Relaxed surfaces of Cu4LiRh3In8 (Pm-3m)

Miller indices refer to the conventional cell with roughly a = 6.4 Å. A slab's termination, or an adsorbate's site, needn't be the most stable one. Unless it was free, the lattice is the bulk crystal's, which may come from another functional.

A (110) slab (8 Cu, 16 In, 2 Li and 6 Rh atoms), relaxed in RPBE with the first 16 atoms held:
32
Lattice="6.5722 0 0 0 9.2944 0 0 0 21.32" pbc="T T F"
Rh 0 0 9.503
Li 3.286 0 9.503
In 1.637 2.333 9.503
In 4.936 2.333 9.503
Cu 0 4.647 9.503
Cu 3.286 4.647 9.503
In 1.637 6.962 9.503
In 4.936 6.962 9.503
In 1.637 0 11.836
In 4.936 0 11.836
Cu 0 2.324 11.826
Rh 3.286 2.324 11.826
In 1.637 4.647 11.817
In 4.936 4.647 11.817
Cu 0 6.971 11.826
Rh 3.286 6.971 11.826
In 1.672 4.647 6.923
In 4.9 4.647 6.923
In 1.663 0 6.995
In 4.909 0 6.995
Cu 0 2.347 7.254
Cu 0 6.948 7.254
Rh 3.286 2.334 7.361
Rh 3.286 6.961 7.361
Rh 0 4.647 13.977
Cu 0 0 14.112
Cu 3.286 0 14.064
In 1.594 2.295 14.303
In 4.979 2.295 14.303
In 1.594 6.999 14.303
In 4.979 6.999 14.303
Li 3.286 4.647 14.366

A (110) slab (8 Cu, 16 In, 2 Li and 6 Rh atoms), relaxed in RPBE with the first 16 atoms held:
32
Lattice="6.5722 0 0 0 9.2944 0 0 0 21.32" pbc="T T F"
In 1.663 0 5.745
In 4.909 0 5.745
In 1.672 4.647 5.673
In 4.9 4.647 5.673
Cu 0 2.347 6.004
Cu 0 6.948 6.004
Rh 3.286 2.334 6.111
Rh 3.286 6.961 6.111
Rh 0 0 8.253
Li 3.286 0 8.253
In 1.637 2.333 8.253
In 4.936 2.333 8.253
Cu 0 4.647 8.253
Cu 3.286 4.647 8.253
In 1.637 6.962 8.253
In 4.936 6.962 8.253
Rh 3.286 2.307 10.469
Rh 3.286 6.988 10.469
In 1.627 0 10.593
In 4.945 0 10.593
Cu 0 2.371 10.593
Cu 0 6.924 10.593
In 1.712 4.647 10.668
In 4.861 4.647 10.668
Cu 3.286 0 12.817
Rh 0 4.647 12.763
Cu 0 0 12.857
In 1.612 2.29 13.062
In 4.96 2.29 13.062
In 1.612 7.005 13.062
In 4.96 7.005 13.062
Li 3.286 4.647 13.428

A (110) slab with O added as an adsorbate (8 Cu, 16 In, 2 Li, 1 O and 6 Rh atoms), relaxed in RPBE with the first 16 atoms held:
33
Lattice="6.5722 0 0 0 9.2944 0 0 0 21.32" pbc="T T F"
In 1.663 0 5.745
In 4.909 0 5.745
In 1.672 4.647 5.673
In 4.9 4.647 5.673
Cu 0 2.347 6.004
Cu 0 6.948 6.004
Rh 3.286 2.334 6.111
Rh 3.286 6.961 6.111
Rh 0 0 8.253
Li 3.286 0 8.253
In 1.637 2.333 8.253
In 4.936 2.333 8.253
Cu 0 4.647 8.253
Cu 3.286 4.647 8.253
In 1.637 6.962 8.253
In 4.936 6.962 8.253
Rh 3.342 2.46 10.429
In 4.926 0.037 10.538
Cu 0.13 6.982 10.502
Rh 3.127 7.203 10.543
In 1.663 4.664 10.566
In 1.585 0.312 10.72
In 4.76 4.865 10.711
Cu 5.914 2.505 11.489
Rh 0.043 5.047 12.658
Cu 3.98 1.193 12.771
Cu 6.386 0.392 12.9
In 1.725 2.695 13.014
In 1.512 7.434 12.976
In 4.88 7.223 13.098
In 5.074 3.296 14.047
O 3.122 6.864 14.239
Li 2.469 5.216 14.577

A (110) slab (8 Cu, 16 In, 2 Li and 6 Rh atoms), relaxed in RPBE with the first 16 atoms held:
32
Lattice="6.5722 0 0 0 9.2944 0 0 0 21.32" pbc="T T F"
In 1.663 0 5.745
In 4.909 0 5.745
In 1.672 4.647 5.673
In 4.9 4.647 5.673
Cu 0 2.347 6.004
Cu 0 6.948 6.004
Rh 3.286 2.334 6.111
Rh 3.286 6.961 6.111
Rh 0 0 8.253
Li 3.286 0 8.253
In 1.637 2.333 8.253
In 4.936 2.333 8.253
Cu 0 4.647 8.253
Cu 3.286 4.647 8.253
In 1.637 6.962 8.253
In 4.936 6.962 8.253
In 4.929 0.015 10.512
Rh 3.342 2.428 10.479
Rh 3.168 7.063 10.502
In 1.623 4.629 10.592
In 4.852 4.818 10.648
Cu 0.139 7.035 10.566
In 1.623 0.199 10.672
Cu 5.842 2.449 11.519
Rh 0.007 4.956 12.74
Cu 6.455 0.31 12.883
Cu 3.981 0.97 12.852
In 1.703 2.472 12.957
In 4.889 7.295 13.002
In 1.571 7.326 13.054
Li 3.214 4.918 13.157
In 5.294 2.969 14.187

A (110) slab with CO added as an adsorbate (1 C, 8 Cu, 16 In, 2 Li, 1 O and 6 Rh atoms), relaxed in RPBE with the first 16 atoms held:
34
Lattice="6.5722 0 0 0 9.2944 0 0 0 21.32" pbc="T T F"
In 1.663 0 5.745
In 4.909 0 5.745
In 1.672 4.647 5.673
In 4.9 4.647 5.673
Cu 0 2.347 6.004
Cu 0 6.948 6.004
Rh 3.286 2.334 6.111
Rh 3.286 6.961 6.111
Rh 0 0 8.253
Li 3.286 0 8.253
In 1.637 2.333 8.253
In 4.936 2.333 8.253
Cu 0 4.647 8.253
Cu 3.286 4.647 8.253
In 1.637 6.962 8.253
In 4.936 6.962 8.253
In 4.912 0 10.548
Rh 3.283 2.355 10.464
Rh 3.283 6.94 10.464
In 1.653 0 10.6
Cu 6.564 2.351 10.613
Cu 6.564 6.943 10.613
In 1.675 4.647 10.749
In 4.904 4.647 10.791
Cu 6.425 0 12.822
Cu 3.497 0 12.918
In 1.653 2.149 13.042
In 1.653 7.145 13.042
In 4.951 2.332 13.138
In 4.951 6.962 13.138
Rh 0.1 4.647 13.255
Li 3.11 4.647 13.53
C 0.309 4.647 15.091
O 0.414 4.647 16.253

A (110) slab with CO added as an adsorbate (1 C, 8 Cu, 16 In, 2 Li, 1 O and 6 Rh atoms), relaxed in RPBE with the first 16 atoms held:
34
Lattice="6.5722 0 0 0 9.2944 0 0 0 21.32" pbc="T T F"
In 1.663 0 5.745
In 4.909 0 5.745
In 1.672 4.647 5.673
In 4.9 4.647 5.673
Cu 0 2.347 6.004
Cu 0 6.948 6.004
Rh 3.286 2.334 6.111
Rh 3.286 6.961 6.111
Rh 0 0 8.253
Li 3.286 0 8.253
In 1.637 2.333 8.253
In 4.936 2.333 8.253
Cu 0 4.647 8.253
Cu 3.286 4.647 8.253
In 1.637 6.962 8.253
In 4.936 6.962 8.253
In 1.645 0.008 10.54
In 4.901 0.001 10.542
Rh 3.297 2.349 10.47
Rh 3.289 6.955 10.47
Cu 6.499 2.359 10.617
Cu 6.513 6.948 10.611
In 1.684 4.65 10.777
In 4.873 4.656 10.913
Cu 6.455 0.012 12.753
Cu 3.552 0.011 12.932
In 1.717 2.163 12.928
In 1.717 7.15 12.929
In 4.995 2.336 13.206
In 4.996 6.979 13.202
Rh 0.202 4.659 13.341
C 1.415 4.658 14.698
Li 4.217 4.659 14.868
O 2.298 4.659 15.508

A (110) slab with CO added as an adsorbate (1 C, 8 Cu, 16 In, 2 Li, 1 O and 6 Rh atoms), relaxed in RPBE with the first 16 atoms held:
34
Lattice="6.5722 0 0 0 9.2944 0 0 0 21.32" pbc="T T F"
Li 3.286 4.647 5.704
In 1.594 2.295 5.767
In 4.979 2.295 5.767
In 1.594 6.999 5.767
In 4.979 6.999 5.767
Cu 0 0 5.958
Cu 3.286 0 6.006
Rh 0 4.647 6.093
In 1.637 0 8.234
In 4.936 0 8.234
Cu 0 2.324 8.244
Rh 3.286 2.324 8.244
Cu 0 6.971 8.244
Rh 3.286 6.971 8.244
In 1.637 4.647 8.253
In 4.936 4.647 8.253
Rh 0.036 0.163 10.461
In 4.967 7.093 10.52
In 1.686 2.45 10.57
Cu 3.457 4.766 10.579
In 1.53 6.88 10.555
In 4.803 2.282 10.702
Li 3.121 9.258 10.747
Cu 6.31 4.624 10.822
Rh 3.289 6.788 12.615
Cu 0.104 2.109 12.704
Cu 6.256 6.638 12.948
In 1.576 4.568 13.099
In 1.43 8.89 13.105
Rh 2.984 1.984 13.21
In 4.851 9.101 13.181
In 4.716 4.361 13.253
C 2.911 1.94 15.067
O 2.858 1.92 16.231

A (110) slab (8 Cu, 16 In, 2 Li and 6 Rh atoms), relaxed in RPBE with the first 16 atoms held:
32
Lattice="6.5722 0 0 0 9.2944 0 0 0 21.32" pbc="T T F"
Li 3.286 4.647 5.704
In 1.594 2.295 5.767
In 4.979 2.295 5.767
In 1.594 6.999 5.767
In 4.979 6.999 5.767
Cu 0 0 5.958
Cu 3.286 0 6.006
Rh 0 4.647 6.093
In 1.637 0 8.234
In 4.936 0 8.234
Cu 0 2.324 8.244
Rh 3.286 2.324 8.244
Cu 0 6.971 8.244
Rh 3.286 6.971 8.244
In 1.637 4.647 8.253
In 4.936 4.647 8.253
Rh 0.009 9.292 10.438
In 4.95 2.326 10.563
In 1.617 2.352 10.566
In 1.619 6.94 10.564
In 4.946 6.966 10.564
Li 3.269 0.003 10.702
Cu 3.321 4.643 10.654
Cu 6.541 4.648 10.754
Rh 3.287 2.303 12.703
Rh 3.283 6.991 12.706
Cu 6.562 2.365 12.833
Cu 6.562 6.926 12.828
In 1.612 0 13.109
In 4.949 9.292 13.126
In 1.681 4.646 13.182
In 4.881 4.647 13.202
